Relaxed structures from a DFT study of these cases:
- SiHCl3 adsorbed on methylated amorphous SiO2 (a model of SiOCH), with 2.8 Si-CH3 and 1.4 OH per nm²
- the reaction O-H* + SiHCl3 → O-SiHCl2* + HCl on methylated amorphous SiO2 (a model of SiOCH), with 2.8 Si-CH3 and 1.4 OH per nm²
- the reaction O-H* + SiHCl3 → O-SiCl3* + H2 on methylated amorphous SiO2 (a model of SiOCH), with 2.8 Si-CH3 and 1.4 OH per nm²

They can include metastable forms and reference structures, such as a clean host or a free molecule. Learned potentials proposed many of the starting structures, and made any amorphous part.

A slab (C4H20O56Si29), relaxed in r2SCAN+rVV10 with the first 34 atoms held:
109
Lattice="12.0481 0 0 -0.1842 12.0409 0 0 0 30" pbc="T T F"
H 6.495 8.504 6
H 1.397 2.37 6.221
H 5.891 4.253 6.189
H 11.44 11.547 6.236
O 0.269 11.59 6.618
O 0.771 2.226 6.933
O 8.161 3.645 7.092
H 10.634 4.226 7.212
Si 6.606 3.958 7.436
Si 6.571 8.685 7.449
Si 0.771 0.764 7.654
O 7.192 10.182 7.744
H 2.94 4.14 7.884
Si 9.444 3.98 8.027
O 5.941 2.668 8.148
O 7.549 7.546 8.092
O 5.076 8.57 8.086
O 2.237 0.405 8.21
O 6.488 5.182 8.481
O 9.145 0.083 8.704
O 11.695 0.874 8.784
O 9.067 5.368 8.81
O 3.884 10.753 8.875
O 9.703 2.679 8.951
Si 7.654 6.183 8.968
Si 7.948 10.878 9
Si 3.326 0.06 9.346
Si 10.2 1.178 9.301
Si 4.285 9.267 9.312
O 8.806 9.659 9.647
O 2.968 8.441 9.835
O 6.863 11.426 10.101
O 5.329 9.28 10.562
O 2.308 11.819 10.685
Si 3.015 4.298 9.331
O 3.012 5.892 9.469
O 4.473 1.163 9.661
Si 5.366 2.514 9.669
O 4.384 3.745 9.99
O 1.801 3.598 10.151
O 7.307 6.463 10.516
Si 2.85 7.024 10.58
O 6.536 2.624 10.809
O 10.324 1.087 10.904
Si 9.204 9.48 11.212
O 1.408 6.792 11.288
O 11.726 3.261 11.543
O 10.683 10.024 11.477
O 4.136 7.032 11.582
Si 1.299 3.315 11.667
O 9.019 7.967 11.719
Si 7.094 11.466 11.714
Si 10.466 2.334 11.926
O 9.039 3.156 11.869
Si 4.968 8.402 11.919
Si 7.578 2.411 12.035
Si 7.674 7.091 11.952
Si 2.006 0.292 12.134
O 7.934 0.846 12.068
O 8.179 10.352 12.095
O 1.965 1.928 12.214
O 0.315 11.83 12.334
O 6.409 7.964 12.517
O 1.684 4.575 12.644
O 5.864 11.264 12.742
Si 1.157 6.123 12.751
Si 11.435 10.601 12.784
O 3.976 9.248 12.869
O 8.002 5.963 13.036
O 0.271 9.351 13.292
O 2.739 11.615 13.259
O 10.756 1.819 13.417
O 11.695 6.127 13.353
O 7.072 2.761 13.537
H 9.203 3.885 13.746
O 1.928 7.169 13.743
O 10.393 11.235 13.873
Si 3.354 10.28 13.959
Si 1.135 8.478 14.352
Si 5.966 11.242 14.408
Si 10.32 0.686 14.491
O 9.163 4.275 14.629
Si 8.498 5.772 14.576
H 7.067 9.113 14.696
H 8.28 10.383 14.726
O 6.23 0.724 14.925
O 8.784 1.03 14.854
Si 7.374 1.867 14.907
Si 11.301 6.482 14.932
O 2.266 9.497 14.882
O 4.533 10.712 14.949
O 9.71 6.803 14.961
C 7.275 10.125 15.046
H 6.222 5.481 15.43
O 0.063 7.846 15.387
H 11.411 4.167 15.714
C 7.099 6.057 15.729
H 6.83 7.115 15.708
O 11.264 0.751 15.804
H 0.878 5.038 16.04
C 11.836 5.115 16.044
H 7.24 10.125 16.139
H 11.237 1.545 16.339
C 7.213 2.776 16.492
H 6.296 3.365 16.521
H 8.059 3.424 16.702
H 7.352 5.802 16.758
H 11.521 5.306 17.072
H 7.14 2.022 17.279

A slab (C4Cl3H19O56Si30), relaxed in r2SCAN+rVV10 with the first 34 atoms held:
112
Lattice="12.0481 0 0 -0.1842 12.0409 0 0 0 30" pbc="T T F"
H 6.495 8.504 6
H 1.397 2.37 6.221
H 5.891 4.253 6.189
H 11.44 11.547 6.236
O 0.269 11.59 6.618
O 0.771 2.226 6.933
O 8.161 3.645 7.092
H 10.634 4.226 7.212
Si 6.606 3.958 7.436
Si 6.571 8.685 7.449
Si 0.771 0.764 7.654
O 7.192 10.182 7.744
H 2.94 4.14 7.884
Si 9.444 3.98 8.027
O 5.941 2.668 8.148
O 7.549 7.546 8.092
O 5.076 8.57 8.086
O 2.237 0.405 8.21
O 6.488 5.182 8.481
O 9.145 0.083 8.704
O 11.695 0.874 8.784
O 9.067 5.368 8.81
O 3.884 10.753 8.875
O 9.703 2.679 8.951
Si 7.654 6.183 8.968
Si 7.948 10.878 9
Si 3.326 0.06 9.346
Si 10.2 1.178 9.301
Si 4.285 9.267 9.312
O 8.806 9.659 9.647
O 2.968 8.441 9.835
O 6.863 11.426 10.101
O 5.329 9.28 10.562
O 2.308 11.819 10.685
Si 3.015 4.299 9.33
O 3.008 5.893 9.47
O 4.472 1.164 9.662
Si 5.365 2.515 9.669
O 4.384 3.747 9.989
O 1.804 3.593 10.148
O 7.307 6.462 10.516
Si 2.847 7.024 10.582
O 6.535 2.627 10.809
O 10.326 1.09 10.903
Si 9.201 9.48 11.213
O 1.406 6.794 11.293
O 11.728 3.268 11.537
O 10.681 10.024 11.481
O 4.135 7.032 11.583
Si 1.301 3.316 11.665
O 9.017 7.968 11.72
Si 7.093 11.468 11.715
Si 10.467 2.343 11.918
O 9.039 3.159 11.869
Si 4.968 8.402 11.919
Si 7.576 2.413 12.036
Si 7.673 7.09 11.953
Si 2.005 0.292 12.133
O 7.937 0.849 12.059
O 8.18 10.355 12.097
O 1.961 1.926 12.213
O 0.313 11.829 12.332
O 6.408 7.966 12.517
O 1.69 4.573 12.64
O 5.865 11.271 12.745
Si 1.158 6.119 12.755
Si 11.44 10.597 12.783
O 3.977 9.252 12.866
O 7.999 5.962 13.037
O 0.275 9.351 13.296
O 2.732 11.613 13.262
O 10.766 1.822 13.408
O 11.699 6.12 13.36
O 7.07 2.759 13.538
H 9.212 3.896 13.731
O 1.932 7.166 13.744
O 10.406 11.238 13.884
Si 3.353 10.278 13.959
Si 1.137 8.471 14.356
Si 5.961 11.248 14.413
Si 10.299 0.698 14.461
O 9.167 4.274 14.619
Si 8.501 5.769 14.577
H 7.048 9.114 14.705
H 8.272 10.375 14.735
O 8.766 1.004 14.818
O 6.219 0.73 14.931
Si 7.369 1.867 14.909
Si 11.301 6.473 14.942
O 2.272 9.487 14.882
O 4.528 10.715 14.95
O 9.711 6.803 14.955
C 7.264 10.125 15.053
H 6.233 5.454 15.441
O 0.061 7.845 15.387
H 11.442 4.153 15.748
C 7.102 6.044 15.734
H 6.816 7.097 15.707
O 11.205 0.902 15.793
H 0.873 5.067 16.099
C 11.83 5.119 16.068
H 7.228 10.129 16.145
C 7.258 2.76 16.504
H 6.344 3.349 16.574
H 8.114 3.401 16.695
H 7.362 5.799 16.764
H 11.484 5.308 17.086
Si 11.445 0.404 17.295
H 7.214 1.994 17.283
Cl 0.764 11.152 17.34
Cl 9.59 11.522 17.993
Cl 11.856 2.009 18.456

A slab (C4Cl3H19O56Si30), relaxed in r2SCAN+rVV10 with the first 34 atoms held:
112
Lattice="12.0481 0 0 -0.1842 12.0409 0 0 0 30" pbc="T T F"
H 6.495 8.504 6
H 1.397 2.37 6.221
H 5.891 4.253 6.189
H 11.44 11.547 6.236
O 0.269 11.59 6.618
O 0.771 2.226 6.933
O 8.161 3.645 7.092
H 10.634 4.226 7.212
Si 6.606 3.958 7.436
Si 6.571 8.685 7.449
Si 0.771 0.764 7.654
O 7.192 10.182 7.744
H 2.94 4.14 7.884
Si 9.444 3.98 8.027
O 5.941 2.668 8.148
O 7.549 7.546 8.092
O 5.076 8.57 8.086
O 2.237 0.405 8.21
O 6.488 5.182 8.481
O 9.145 0.083 8.704
O 11.695 0.874 8.784
O 9.067 5.368 8.81
O 3.884 10.753 8.875
O 9.703 2.679 8.951
Si 7.654 6.183 8.968
Si 7.948 10.878 9
Si 3.326 0.06 9.346
Si 10.2 1.178 9.301
Si 4.285 9.267 9.312
O 8.806 9.659 9.647
O 2.968 8.441 9.835
O 6.863 11.426 10.101
O 5.329 9.28 10.562
O 2.308 11.819 10.685
Si 3.013 4.298 9.33
O 3.007 5.892 9.466
O 4.472 1.164 9.662
Si 5.364 2.516 9.668
O 4.383 3.747 9.989
O 1.803 3.593 10.15
O 7.313 6.462 10.518
Si 2.85 7.023 10.58
O 6.537 2.629 10.803
O 10.329 1.091 10.904
Si 9.204 9.486 11.214
O 1.409 6.79 11.291
O 11.732 3.264 11.547
O 10.679 10.04 11.491
O 4.141 7.028 11.576
Si 1.306 3.313 11.669
O 9.024 7.972 11.719
Si 7.091 11.47 11.715
Si 10.467 2.342 11.921
O 9.039 3.16 11.866
Si 4.973 8.397 11.917
Si 7.575 2.416 12.03
Si 7.682 7.092 11.953
Si 2.013 0.289 12.136
O 7.934 0.851 12.058
O 8.178 10.357 12.097
O 1.968 1.924 12.215
O 0.324 11.825 12.358
O 6.415 7.964 12.515
O 1.699 4.572 12.641
O 5.863 11.27 12.744
Si 1.165 6.118 12.755
Si 11.435 10.602 12.802
O 3.985 9.238 12.873
O 8.014 5.968 13.039
O 2.757 11.603 13.244
O 0.25 9.343 13.319
O 10.753 1.823 13.414
O 11.707 6.111 13.363
O 7.06 2.766 13.527
H 9.201 3.891 13.735
O 1.936 7.172 13.738
O 10.407 11.25 13.905
Si 3.359 10.271 13.959
Si 1.135 8.468 14.363
Si 5.957 11.255 14.411
Si 10.28 0.708 14.477
O 9.155 4.267 14.624
Si 8.507 5.769 14.582
H 7.043 9.128 14.736
H 8.273 10.383 14.71
O 8.743 1.01 14.818
O 6.196 0.742 14.92
Si 7.349 1.877 14.902
Si 11.316 6.453 14.948
O 2.265 9.495 14.877
O 9.727 6.788 14.968
O 4.532 10.708 14.953
C 7.271 10.146 15.056
H 6.223 5.506 15.43
O 0.08 7.82 15.403
C 7.109 6.063 15.735
H 6.856 7.126 15.728
O 11.126 0.93 15.838
H 11.406 4.134 15.753
Cl 2.038 1.201 16.004
H 0.884 4.993 16.043
C 11.843 5.084 16.057
H 7.255 10.174 16.148
C 7.222 2.778 16.491
H 6.328 3.401 16.527
H 8.094 3.389 16.704
H 7.358 5.792 16.761
Si 0.28 0.652 16.85
H 11.547 5.286 17.089
H 7.123 2.021 17.273
Cl 0.154 10.726 17.319
Cl -0.026 1.747 18.525
